Relaxed structures: P-3m1 Mg3Sb2(0001) on R-3m RbHoO2(10-14)

6 cells of Mg3Sb2(0001) on 4 of RbHoO2(10-14), with [1-100] along [20-2-1]; the film is strained by +0.8% and −3.8% in the plane and +1.0% along its normal. The learned potential PET-MAD placed the film on the substrate, for up to three pairs of terminations. DFT then relaxed up to 6 Å on each side of the interface, with the rest of the substrate held and the rest of the film rigid, and the same atoms of each slab alone.

The interface (32 Ho, 72 Mg, 64 O, 32 Rb and 48 Sb atoms), relaxed in r2SCAN+rVV10:
248
Lattice="0 7.5995 0 -13.7821 0 0 0 0 61.44" pbc="T T F"
Rb -12.051 4.194 6.774
Rb -8.606 4.194 6.774
Rb -5.16 4.194 6.774
Rb -1.715 4.194 6.774
O -10.34 6.556 7.069
O -6.895 6.556 7.069
O -3.449 6.556 7.069
O -0.004 6.556 7.069
Ho -12.062 0.349 7.334
Ho -8.616 0.349 7.334
Ho -5.17 0.349 7.334
Ho -1.725 0.349 7.334
O -10.339 1.918 7.441
O -6.893 1.918 7.441
O -3.448 1.918 7.441
O -0.002 1.918 7.441
O -12.061 0.527 9.514
O -8.615 0.527 9.514
O -5.17 0.527 9.514
O -1.724 0.527 9.514
Ho -10.338 2.07 9.721
Ho -6.892 2.07 9.721
Ho -3.447 2.07 9.721
Ho -0.001 2.07 9.721
Rb -13.779 5.758 9.723
Rb -10.334 5.758 9.723
Rb -6.888 5.758 9.723
Rb -3.443 5.758 9.723
O -12.061 3.526 10.006
O -8.615 3.526 10.006
O -5.17 3.526 10.006
O -1.724 3.526 10.006
O -10.337 2.098 12.063
O -6.891 2.098 12.063
O -3.446 2.098 12.063
O 0 2.098 12.063
Ho -12.059 3.588 12.315
Ho -8.614 3.588 12.315
Ho -5.168 3.588 12.315
Ho -1.723 3.588 12.315
Rb -12.059 7.388 12.315
Rb -8.614 7.388 12.315
Rb -5.168 7.388 12.315
Rb -1.723 7.388 12.315
O -10.337 5.078 12.566
O -6.891 5.078 12.566
O -3.446 5.078 12.566
O 0 5.078 12.566
O -12.059 3.661 14.605
O -8.614 3.661 14.605
O -5.168 3.661 14.605
O -1.723 3.661 14.605
Rb -10.337 1.351 14.857
Rb -6.891 1.351 14.857
Rb -3.446 1.351 14.857
Rb 0 1.351 14.857
Ho -10.337 5.151 14.857
Ho -6.891 5.151 14.857
Ho -3.446 5.151 14.857
Ho 0 5.151 14.857
O -12.059 6.641 15.109
O -8.614 6.641 15.109
O -5.168 6.641 15.109
O -1.723 6.641 15.109
O -10.337 5.223 17.147
O -6.891 5.223 17.147
O -3.446 5.223 17.147
O 0 5.223 17.147
Rb -12.059 2.913 17.399
Rb -8.614 2.913 17.399
Rb -5.168 2.913 17.399
Rb -1.723 2.913 17.399
Ho -12.059 6.713 17.399
Ho -8.614 6.713 17.399
Ho -5.168 6.713 17.399
Ho -1.723 6.713 17.399
O -10.337 0.603 17.651
O -6.891 0.603 17.651
O -3.446 0.603 17.651
O 0 0.603 17.651
O -12.059 6.785 19.69
O -8.614 6.785 19.69
O -5.168 6.785 19.69
O -1.723 6.785 19.69
Ho -10.337 0.675 19.942
Ho -6.891 0.675 19.942
Ho -3.446 0.675 19.942
Ho 0 0.675 19.942
Rb -10.337 4.475 19.942
Rb -6.891 4.475 19.942
Rb -3.446 4.475 19.942
Rb 0 4.475 19.942
O -12.059 2.165 20.194
O -8.614 2.165 20.194
O -5.168 2.165 20.194
O -1.723 2.165 20.194
O -10.326 0.743 22.211
O -6.899 0.744 22.211
O -3.437 0.769 22.233
O -0.007 0.768 22.233
Ho -8.613 2.182 22.409
Rb -8.61 5.999 22.352
Ho -12.082 2.217 22.489
Ho -5.143 2.219 22.491
Ho -1.722 2.233 22.532
Rb -12.105 6.086 22.563
Rb -5.121 6.086 22.565
O -10.315 3.666 22.723
O -6.91 3.666 22.724
Rb -1.722 6.156 22.733
O -13.772 3.77 22.825
O -3.453 3.772 22.827
O -12.055 2.34 24.694
O -5.168 2.341 24.696
O -1.721 2.373 24.774
O -8.612 5.172 24.793
Ho -10.277 3.781 24.913
Ho -6.948 3.78 24.914
Rb -10.336 7.536 24.953
Rb -6.888 7.537 24.956
O -8.613 2.189 25.07
Ho -13.735 3.763 25.052
Ho -3.488 3.764 25.058
O -11.896 5.194 25.5
O -5.331 5.195 25.504
O -1.714 5.201 25.463
Rb -13.693 0.234 25.671
Rb -3.535 0.23 25.673
Mg -8.619 1.798 27.106
Mg -1.708 5.245 27.424
Mg -11.37 5.419 27.421
Mg -5.857 5.407 27.43
Sb -8.616 4.325 28.152
Sb -10.667 0.334 28.429
Sb -6.571 0.332 28.427
Sb -3.872 3.907 28.532
Sb -13.322 3.898 28.557
Sb -1.741 0.03 28.831
Mg -13.076 1.268 29.203
Mg -4.181 1.302 29.21
Mg -10.393 2.853 29.981
Mg -8.616 6.604 30.012
Mg -6.974 2.773 30.061
Mg -1.721 2.803 30.232
Mg -13.475 6.036 30.511
Mg -3.836 6.041 30.489
Sb -6.345 4.958 31.949
Sb -8.666 1.177 32.016
Sb -10.973 4.961 31.964
Sb -13.267 1.123 32.062
Sb -4.054 1.12 32.063
Sb -1.77 4.915 32.157
Mg -13.254 3.732 33.044
Mg -8.659 3.732 33.044
Mg -4.066 3.732 33.044
Mg -10.957 7.531 33.044
Mg -6.362 7.531 33.044
Mg -1.768 7.531 33.044
Mg -13.253 1.132 34.948
Mg -8.659 1.132 34.948
Mg -4.065 1.132 34.948
Mg -10.956 4.932 34.948
Mg -6.362 4.932 34.948
Mg -1.768 4.932 34.948
Sb -13.253 3.717 35.98
Sb -8.659 3.717 35.98
Sb -4.065 3.717 35.98
Sb -10.956 7.516 35.98
Sb -6.362 7.516 35.98
Sb -1.768 7.516 35.98
Mg -10.956 2.432 37.633
Mg -6.362 2.432 37.633
Mg -1.768 2.432 37.633
Mg -13.253 6.232 37.633
Mg -8.659 6.232 37.633
Mg -4.065 6.232 37.633
Sb -13.254 1.147 39.286
Sb -8.66 1.147 39.286
Sb -4.066 1.147 39.286
Sb -10.957 4.947 39.286
Sb -6.363 4.947 39.286
Sb -1.769 4.947 39.286
Mg -13.254 3.732 40.318
Mg -8.659 3.732 40.318
Mg -4.066 3.732 40.318
Mg -10.957 7.531 40.318
Mg -6.362 7.531 40.318
Mg -1.768 7.531 40.318
Mg -13.253 1.132 42.221
Mg -8.659 1.132 42.221
Mg -4.065 1.132 42.221
Mg -10.956 4.932 42.221
Mg -6.362 4.932 42.221
Mg -1.768 4.932 42.221
Sb -13.253 3.717 43.254
Sb -8.659 3.717 43.254
Sb -4.065 3.717 43.254
Sb -10.956 7.516 43.254
Sb -6.362 7.516 43.254
Sb -1.768 7.516 43.254
Mg -10.956 2.432 44.906
Mg -6.362 2.432 44.906
Mg -1.768 2.432 44.906
Mg -13.253 6.232 44.906
Mg -8.659 6.232 44.906
Mg -4.065 6.232 44.906
Sb -13.254 1.147 46.56
Sb -8.66 1.147 46.56
Sb -4.066 1.147 46.56
Sb -10.957 4.947 46.56
Sb -6.363 4.947 46.56
Sb -1.769 4.947 46.56
Mg -13.254 3.732 47.592
Mg -8.659 3.732 47.592
Mg -4.066 3.732 47.592
Mg -10.957 7.531 47.592
Mg -6.362 7.531 47.592
Mg -1.768 7.531 47.592
Mg -13.253 1.132 49.495
Mg -8.659 1.132 49.495
Mg -4.065 1.132 49.495
Mg -10.956 4.932 49.495
Mg -6.362 4.932 49.495
Mg -1.768 4.932 49.495
Sb -13.252 3.712 50.53
Sb -8.658 3.712 50.53
Sb -4.064 3.712 50.53
Sb -10.955 7.512 50.53
Sb -6.361 7.512 50.53
Sb -1.767 7.512 50.53
Mg -10.95 2.413 52.126
Mg -6.356 2.413 52.126
Mg -1.762 2.413 52.126
Mg -13.247 6.213 52.126
Mg -8.653 6.213 52.126
Mg -4.059 6.213 52.126
Sb -13.262 1.061 53.868
Sb -8.668 1.061 53.868
Sb -4.074 1.061 53.868
Sb -10.965 4.861 53.868
Sb -6.371 4.861 53.868
Sb -1.777 4.861 53.868
Mg -13.262 3.651 54.651
Mg -8.668 3.651 54.651
Mg -4.074 3.651 54.651
Mg -10.965 7.451 54.651
Mg -6.371 7.451 54.651
Mg -1.777 7.451 54.651

The strained slab of P-3m1 Mg3Sb2(0001) alone (72 Mg and 48 Sb atoms), relaxed in r2SCAN+rVV10:
120
Lattice="0 7.5995 0 -13.7821 0 0 0 0 40.32" pbc="T T F"
Mg -13.257 1.22 6.765
Mg -8.663 1.219 6.768
Mg -4.069 1.219 6.775
Mg -10.961 5.019 6.775
Mg -6.366 5.019 6.768
Mg -1.772 5.02 6.767
Sb -10.961 0.01 7.519
Sb -6.368 0.008 7.52
Sb -1.771 0.009 7.521
Sb -13.26 3.808 7.521
Sb -8.663 3.808 7.52
Sb -4.07 3.809 7.518
Mg -10.954 2.44 9.267
Mg -6.361 2.442 9.266
Mg -1.762 2.444 9.265
Mg -13.253 6.244 9.265
Mg -8.653 6.242 9.266
Mg -4.062 6.239 9.268
Sb -13.253 1.142 10.913
Sb -8.659 1.142 10.912
Sb -4.065 1.142 10.911
Sb -10.956 4.942 10.911
Sb -6.362 4.942 10.912
Sb -1.768 4.942 10.913
Mg -13.253 3.725 11.938
Mg -8.659 3.725 11.938
Mg -4.065 3.725 11.938
Mg -10.956 7.525 11.938
Mg -6.362 7.525 11.938
Mg -1.768 7.525 11.938
Mg -13.253 1.125 13.841
Mg -8.659 1.125 13.841
Mg -4.065 1.125 13.841
Mg -10.956 4.925 13.841
Mg -6.362 4.925 13.841
Mg -1.768 4.925 13.841
Sb -13.253 3.71 14.874
Sb -8.659 3.71 14.874
Sb -4.064 3.71 14.874
Sb -10.956 7.509 14.874
Sb -6.362 7.509 14.874
Sb -1.768 7.509 14.874
Mg -10.956 2.425 16.526
Mg -6.362 2.425 16.526
Mg -1.768 2.425 16.526
Mg -13.253 6.225 16.526
Mg -8.659 6.225 16.526
Mg -4.065 6.225 16.526
Sb -13.254 1.14 18.179
Sb -8.66 1.14 18.179
Sb -4.066 1.14 18.179
Sb -10.957 4.94 18.179
Sb -6.363 4.94 18.179
Sb -1.769 4.94 18.179
Mg -13.253 3.725 19.212
Mg -8.659 3.725 19.212
Mg -4.065 3.725 19.212
Mg -10.956 7.525 19.212
Mg -6.362 7.525 19.212
Mg -1.768 7.525 19.212
Mg -13.253 1.125 21.115
Mg -8.659 1.125 21.115
Mg -4.065 1.125 21.115
Mg -10.956 4.925 21.115
Mg -6.362 4.925 21.115
Mg -1.768 4.925 21.115
Sb -13.253 3.71 22.147
Sb -8.659 3.71 22.147
Sb -4.064 3.71 22.147
Sb -10.956 7.509 22.147
Sb -6.362 7.509 22.147
Sb -1.768 7.509 22.147
Mg -10.956 2.425 23.8
Mg -6.362 2.425 23.8
Mg -1.768 2.425 23.8
Mg -13.253 6.225 23.8
Mg -8.659 6.225 23.8
Mg -4.065 6.225 23.8
Sb -13.254 1.14 25.453
Sb -8.66 1.14 25.453
Sb -4.066 1.14 25.453
Sb -10.957 4.94 25.453
Sb -6.363 4.94 25.453
Sb -1.769 4.94 25.453
Mg -13.253 3.725 26.485
Mg -8.659 3.725 26.485
Mg -4.065 3.725 26.485
Mg -10.956 7.525 26.485
Mg -6.362 7.525 26.485
Mg -1.768 7.525 26.485
Mg -13.253 1.125 28.389
Mg -8.659 1.125 28.389
Mg -4.065 1.125 28.389
Mg -10.956 4.925 28.389
Mg -6.362 4.925 28.389
Mg -1.768 4.925 28.389
Sb -13.252 3.705 29.424
Sb -8.658 3.705 29.424
Sb -4.064 3.705 29.424
Sb -10.955 7.505 29.424
Sb -6.361 7.505 29.424
Sb -1.767 7.505 29.424
Mg -10.95 2.406 31.02
Mg -6.356 2.406 31.02
Mg -1.762 2.406 31.02
Mg -13.247 6.206 31.02
Mg -8.653 6.206 31.02
Mg -4.059 6.206 31.02
Sb -13.262 1.054 32.761
Sb -8.668 1.054 32.761
Sb -4.074 1.054 32.761
Sb -10.965 4.854 32.761
Sb -6.371 4.854 32.761
Sb -1.777 4.854 32.761
Mg -13.262 3.644 33.545
Mg -8.668 3.644 33.545
Mg -4.074 3.644 33.545
Mg -10.965 7.444 33.545
Mg -6.371 7.444 33.545
Mg -1.777 7.444 33.545
